Relaxed structures: In0.375Al0.5Ga0.125As0.5625P0.4375/Al0.25Ga0.75As0.375P0.625 on GaAs(001)

Each layer is strained to the substrate's lattice, and an alloy is one quasirandom cell.

Bulk In0.375Al0.5Ga0.125As0.5625P0.4375, strained in its (001) plane (8 Al, 9 As, 2 Ga, 6 In and 7 P atoms), relaxed in r2SCAN+rVV10:
32
Lattice="7.9917 0 0 0 7.9917 0 0 0 11.6077" pbc="T T T"
Ga 4.074 0.018 0.791
Al 4.084 3.977 0.785
Al 7.913 4.03 0.829
Al 7.917 7.965 0.831
As 2.004 4.09 2.11
As 1.999 7.9 2.113
P 5.998 0.011 2.225
P 5.997 3.984 2.229
Al 5.977 5.996 3.533
Al 6.019 1.994 3.582
Al 2.015 6 3.609
In 1.95 1.992 3.657
P 4.017 6.003 4.84
P 4.118 1.988 4.943
As 7.966 5.996 5.015
P 7.846 1.986 5.12
In 4.038 4.027 6.397
Al 7.943 3.969 6.442
In 4.076 7.959 6.43
Ga 7.911 0.013 6.479
As 1.921 0.019 7.867
As 1.914 3.972 7.866
As 6.076 4.09 7.988
P 6.076 7.903 7.976
Al 6.022 6.044 9.421
In 2.024 1.995 9.536
In 5.983 1.957 9.471
In 1.97 5.994 9.481
As 4.123 6 10.959
As 7.858 6.003 11.002
P 4.03 1.994 11.08
As 7.973 1.998 11.117

A superlattice of the two layers (19 Al, 23 As, 22 Ga, 7 In and 25 P atoms), relaxed in r2SCAN:
96
Lattice="7.9917 0 0 0 7.9917 0 0 0 33.6147" pbc="T T T"
Ga 4.059 0.031 0.745
Al 7.923 7.983 0.738
Al 4.06 3.954 0.791
Al 7.929 4.002 0.785
As 1.989 4.066 2.113
As 1.983 7.918 2.07
P 6.006 0.013 2.153
P 6.007 3.975 2.187
Al 6.022 1.985 3.547
Al 5.98 5.999 3.485
Al 2.008 6.008 3.572
In 1.943 1.979 3.657
P 4.019 6.007 4.803
P 4.126 1.982 4.922
As 7.962 5.998 4.987
P 7.835 1.981 5.108
In 4.041 4.029 6.377
Al 7.941 3.971 6.424
In 4.075 7.954 6.417
Ga 7.906 0.009 6.466
As 1.917 0.016 7.859
As 1.912 3.973 7.855
As 6.08 4.092 7.98
P 6.077 7.901 7.97
Al 6.028 6.046 9.422
In 2.016 1.993 9.537
In 5.991 1.956 9.47
In 1.962 5.993 9.484
As 4.125 6.003 10.948
As 7.852 6.009 11.024
P 4.032 1.989 11.074
As 7.97 1.993 11.145
Ga 4.075 0.015 12.403
Al 4.088 3.979 12.375
Al 7.905 4.034 12.465
Al 7.914 7.963 12.49
As 2.027 4.108 13.703
As 2.022 7.89 13.755
P 5.971 0.01 13.881
P 5.968 3.989 13.855
In 2.002 2.021 15.247
Al 5.978 2.012 15.229
Al 5.934 5.984 15.191
Al 2.064 5.978 15.251
P 4.017 5.973 16.606
As 7.979 5.978 16.581
P 4.097 2.019 16.669
P 7.886 2.022 16.655
Ga 4.021 7.982 17.918
Ga 7.97 0.039 17.953
Ga 4.022 4.004 18.001
Ga 7.968 3.966 18.028
As 2.013 0.016 19.323
P 2.011 3.981 19.323
P 5.982 3.998 19.374
As 5.981 7.99 19.371
Al 2.047 2.045 20.724
Ga 5.943 2.045 20.746
Ga 2 5.948 20.68
Ga 5.993 5.947 20.723
As 0.007 2.011 22.109
P 3.99 2.014 22.108
As 0.01 5.981 22.12
As 3.988 5.982 22.117
Al 0.003 0.005 23.518
Ga 3.995 0.052 23.48
Ga 3.995 3.947 23.498
Al 0.003 3.992 23.538
P 2.011 0.016 24.831
P 5.981 0.014 24.826
P 2.012 3.982 24.834
P 5.981 3.983 24.828
Ga 2.05 5.989 26.133
Ga 5.941 5.988 26.134
Al 2.004 2.004 26.172
Ga 5.989 2.004 26.18
P 0.006 2.012 27.494
P 3.992 2.01 27.492
As 0.001 5.983 27.504
P 3.993 5.981 27.499
Ga 3.99 0.003 28.785
Ga 0.006 0.055 28.839
Ga 3.992 3.99 28.849
Ga 0.004 3.943 28.9
As 2.019 0.017 30.239
As 5.974 0.021 30.204
P 2.018 3.975 30.227
P 5.974 3.972 30.193
Ga 5.985 5.942 31.52
Al 2.056 2.046 31.639
Ga 5.935 2.048 31.604
Ga 2.005 5.942 31.579
P 4.013 2.018 33.017
As 7.976 2.017 32.98
As 4.029 5.967 32.986
As 7.957 5.972 32.954
